Relaxed structures from a DFT study of NH2 adsorbed on Mo(321) precovered with 7.2 F per nm²

They can include metastable forms and reference structures, such as a clean host or a free molecule. Learned potentials proposed many of the starting structures, and made any amorphous part.

A slab (F8H2Mo66N), relaxed in rev-vdW-DF2 with the first 30 atoms held:
77
Lattice="9.9571 0 0 -1.9914 11.1768 0 0 0 22.5" pbc="T T F"
Mo 0 0 6
Mo 7.966 1.863 6
Mo 5.974 3.726 6
Mo 3.983 5.588 6
Mo 1.991 7.451 6
Mo 0 9.314 6
Mo 2.987 0.532 6.841
Mo 0.996 2.395 6.841
Mo 8.961 4.258 6.841
Mo 6.97 6.121 6.841
Mo 4.978 7.983 6.841
Mo 2.987 9.846 6.841
Mo 5.974 1.065 7.683
Mo 3.983 2.927 7.683
Mo 1.991 4.79 7.683
Mo 0 6.653 7.683
Mo 7.966 8.516 7.683
Mo 5.974 10.379 7.683
Mo 8.961 1.597 8.525
Mo 6.97 3.46 8.525
Mo 4.978 5.322 8.525
Mo 2.987 7.185 8.525
Mo 0.996 9.048 8.525
Mo -0.996 10.911 8.525
Mo 3.983 0.266 9.366
Mo 1.991 2.129 9.366
Mo 0 3.992 9.366
Mo 7.966 5.854 9.366
Mo 5.974 7.717 9.366
Mo 3.983 9.58 9.366
Mo 6.992 0.81 10.213
Mo 5.001 2.677 10.209
Mo 2.999 4.539 10.215
Mo 1.024 6.4 10.218
Mo -0.978 8.261 10.22
Mo 7 10.119 10.221
Mo 0.041 1.315 11.079
Mo 8.005 3.187 11.078
Mo 6.011 5.046 11.051
Mo 4.028 6.902 11.081
Mo 2.038 8.762 11.074
Mo 0.041 10.628 11.08
Mo 4.984 0.025 11.848
Mo 2.976 1.862 11.873
Mo 1.006 3.759 11.856
Mo -0.994 5.582 11.875
Mo 6.977 7.464 11.869
Mo 4.983 9.317 11.879
Mo 7.926 0.489 12.738
Mo 5.925 2.335 12.72
Mo 3.967 4.175 12.721
Mo -0.032 7.902 12.728
Mo 1.962 6.057 12.789
Mo 7.917 9.78 12.784
Mo 1.004 1.224 13.497
Mo 8.97 2.944 13.512
Mo 6.979 4.888 13.525
Mo 5.022 6.64 13.471
Mo 2.988 8.671 13.492
Mo 1.035 10.372 13.472
Mo 4.035 1.59 14.347
Mo 0.057 5.311 14.347
Mo 2.021 3.428 14.367
Mo 7.991 7.159 14.373
Mo 6.006 9.024 14.363
Mo 4.011 10.896 14.363
F 3.154 6.945 14.709
F -0.831 10.664 14.701
N 7.623 3.541 15.124
H 7.011 2.796 15.476
F 5.244 0.886 15.901
F 3.24 2.716 15.894
H 7.979 4.04 15.95
F 1.184 4.522 15.91
F -0.826 6.361 15.917
F 7.185 8.276 15.909
F 5.206 10.164 15.898

A slab (F8H2Mo66N), relaxed in rev-vdW-DF2 with the first 30 atoms held:
77
Lattice="9.9571 0 0 -1.9914 11.1768 0 0 0 22.5" pbc="T T F"
Mo 0 0 6
Mo 7.966 1.863 6
Mo 5.974 3.726 6
Mo 3.983 5.588 6
Mo 1.991 7.451 6
Mo 0 9.314 6
Mo 2.987 0.532 6.841
Mo 0.996 2.395 6.841
Mo 8.961 4.258 6.841
Mo 6.97 6.121 6.841
Mo 4.978 7.983 6.841
Mo 2.987 9.846 6.841
Mo 5.974 1.065 7.683
Mo 3.983 2.927 7.683
Mo 1.991 4.79 7.683
Mo 0 6.653 7.683
Mo 7.966 8.516 7.683
Mo 5.974 10.379 7.683
Mo 8.961 1.597 8.525
Mo 6.97 3.46 8.525
Mo 4.978 5.322 8.525
Mo 2.987 7.185 8.525
Mo 0.996 9.048 8.525
Mo -0.996 10.911 8.525
Mo 3.983 0.266 9.366
Mo 1.991 2.129 9.366
Mo 0 3.992 9.366
Mo 7.966 5.854 9.366
Mo 5.974 7.717 9.366
Mo 3.983 9.58 9.366
Mo 6.991 0.806 10.224
Mo 5.011 2.678 10.198
Mo 2.999 4.539 10.213
Mo 1.013 6.396 10.222
Mo -0.976 8.264 10.218
Mo 6.995 10.122 10.217
Mo 0.044 1.304 11.074
Mo 8.006 3.186 11.064
Mo 6.009 5.054 11.081
Mo 4.019 6.915 11.083
Mo 2.04 8.76 11.073
Mo 0.045 10.622 11.079
Mo 4.987 0.027 11.849
Mo 2.985 1.857 11.875
Mo 0.992 3.759 11.851
Mo -0.988 5.598 11.865
Mo 6.982 7.462 11.878
Mo 4.981 9.312 11.878
Mo 7.935 0.487 12.737
Mo 3.943 4.162 12.675
Mo -0.023 7.904 12.747
Mo 5.947 2.35 12.769
Mo 1.959 6.053 12.768
Mo 7.922 9.779 12.766
Mo 8.974 2.984 13.448
Mo 1.024 1.211 13.494
Mo 6.963 4.818 13.508
Mo 2.994 8.656 13.498
Mo 1.032 10.375 13.46
Mo 5.047 6.692 13.594
Mo 4.052 1.604 14.353
Mo 2.006 3.414 14.359
Mo -0.021 5.259 14.373
Mo 8.032 7.19 14.351
Mo 6.003 9.009 14.376
Mo 3.993 10.873 14.369
F 3.072 6.917 14.691
F -0.826 10.659 14.699
N 5.671 5.34 15.167
H 5.032 4.607 15.495
F 5.14 0.783 15.92
F 3.332 2.837 15.869
F 1.182 4.523 15.899
F -0.834 6.359 15.921
F 7.194 8.275 15.918
F 5.199 10.148 15.905
H 6.04 5.812 16.001

A slab (F8H2Mo66N), relaxed in rev-vdW-DF2 with the first 30 atoms held:
77
Lattice="9.9571 0 0 -1.9914 11.1768 0 0 0 22.5" pbc="T T F"
Mo 0 0 6
Mo 7.966 1.863 6
Mo 5.974 3.726 6
Mo 3.983 5.588 6
Mo 1.991 7.451 6
Mo 0 9.314 6
Mo 2.987 0.532 6.841
Mo 0.996 2.395 6.841
Mo 8.961 4.258 6.841
Mo 6.97 6.121 6.841
Mo 4.978 7.983 6.841
Mo 2.987 9.846 6.841
Mo 5.974 1.065 7.683
Mo 3.983 2.927 7.683
Mo 1.991 4.79 7.683
Mo 0 6.653 7.683
Mo 7.966 8.516 7.683
Mo 5.974 10.379 7.683
Mo 8.961 1.597 8.525
Mo 6.97 3.46 8.525
Mo 4.978 5.322 8.525
Mo 2.987 7.185 8.525
Mo 0.996 9.048 8.525
Mo -0.996 10.911 8.525
Mo 3.983 0.266 9.366
Mo 1.991 2.129 9.366
Mo 0 3.992 9.366
Mo 7.966 5.854 9.366
Mo 5.974 7.717 9.366
Mo 3.983 9.58 9.366
Mo 6.991 0.799 10.217
Mo 5.001 2.679 10.205
Mo 3.003 4.536 10.208
Mo 1.007 6.408 10.229
Mo -0.978 8.255 10.21
Mo 7.006 10.119 10.213
Mo 0.048 1.297 11.068
Mo 8.008 3.17 11.054
Mo 6.014 5.04 11.05
Mo 4.023 6.901 11.078
Mo 2.029 8.774 11.097
Mo 0.048 10.603 11.11
Mo 4.981 0.041 11.849
Mo 0.997 3.761 11.846
Mo 2.983 1.856 11.873
Mo -0.994 5.594 11.87
Mo 6.99 7.469 11.876
Mo 4.987 9.323 11.879
Mo 7.936 0.491 12.73
Mo 3.967 4.159 12.73
Mo 5.958 2.343 12.753
Mo 1.968 6.017 12.765
Mo -0.024 7.896 12.83
Mo 7.899 9.774 12.778
Mo 8.978 2.977 13.443
Mo 6.941 4.853 13.439
Mo 1.006 1.226 13.476
Mo 5.006 6.636 13.466
Mo 3.071 8.661 13.457
Mo 1.058 10.395 13.584
Mo 4.042 1.575 14.365
Mo 2.009 3.413 14.369
Mo -0.042 5.219 14.374
Mo 7.917 7.107 14.378
Mo 5.995 9.022 14.374
Mo 4.031 10.91 14.366
F 3.109 6.918 14.695
F -0.965 10.71 14.694
N 0.621 8.669 14.801
H 1.26 8.051 15.315
H -0.083 8.97 15.489
F 5.199 0.823 15.922
F 3.191 2.676 15.906
F 1.161 4.506 15.912
F -0.885 6.302 15.924
F 7.151 8.251 15.925
F 5.228 10.178 15.905

A slab (F8H2Mo66N), relaxed in rev-vdW-DF2 with the first 30 atoms held:
77
Lattice="9.9571 0 0 -1.9914 11.1768 0 0 0 22.5" pbc="T T F"
Mo 0 0 6
Mo 7.966 1.863 6
Mo 5.974 3.726 6
Mo 3.983 5.588 6
Mo 1.991 7.451 6
Mo 0 9.314 6
Mo 2.987 0.532 6.841
Mo 0.996 2.395 6.841
Mo 8.961 4.258 6.841
Mo 6.97 6.121 6.841
Mo 4.978 7.983 6.841
Mo 2.987 9.846 6.841
Mo 5.974 1.065 7.683
Mo 3.983 2.927 7.683
Mo 1.991 4.79 7.683
Mo 0 6.653 7.683
Mo 7.966 8.516 7.683
Mo 5.974 10.379 7.683
Mo 8.961 1.597 8.525
Mo 6.97 3.46 8.525
Mo 4.978 5.322 8.525
Mo 2.987 7.185 8.525
Mo 0.996 9.048 8.525
Mo -0.996 10.911 8.525
Mo 3.983 0.266 9.366
Mo 1.991 2.129 9.366
Mo 0 3.992 9.366
Mo 7.966 5.854 9.366
Mo 5.974 7.717 9.366
Mo 3.983 9.58 9.366
Mo 6.992 0.812 10.203
Mo 4.994 2.681 10.216
Mo 3.005 4.535 10.227
Mo 1.02 6.395 10.225
Mo -0.974 8.26 10.218
Mo 6.994 10.124 10.21
Mo 0.035 1.32 11.06
Mo 7.999 3.195 11.086
Mo 6.012 5.054 11.095
Mo 4.037 6.892 11.107
Mo 2.04 8.751 11.073
Mo 0.039 10.623 11.051
Mo 4.975 0.018 11.84
Mo 2.977 1.876 11.862
Mo 1.005 3.745 11.872
Mo -0.979 5.598 11.871
Mo 6.985 7.458 11.869
Mo 4.981 9.329 11.859
Mo 7.941 0.476 12.744
Mo 5.931 2.29 12.7
Mo -0.026 7.946 12.746
Mo 7.948 9.796 12.748
Mo 3.935 4.145 12.761
Mo 1.942 6.056 12.782
Mo 0.985 1.131 13.442
Mo 1.015 10.44 13.438
Mo 8.954 2.938 13.511
Mo 5.048 6.753 13.544
Mo 3.006 8.663 13.478
Mo 7.027 4.847 13.597
Mo 3.985 1.541 14.359
Mo 1.965 3.39 14.375
Mo 0.024 5.307 14.355
Mo 8.011 7.17 14.375
Mo 6.025 9.019 14.363
Mo 4.008 10.876 14.36
F 5.063 4.977 14.676
F 3.107 6.925 14.677
N 7.653 3.472 15.156
H 7.008 2.741 15.479
F 5.22 0.863 15.897
F 3.173 2.659 15.899
F 1.165 4.519 15.908
F -0.798 6.389 15.927
F 7.211 8.292 15.917
F 5.182 10.133 15.901
H 8.014 3.939 15.998
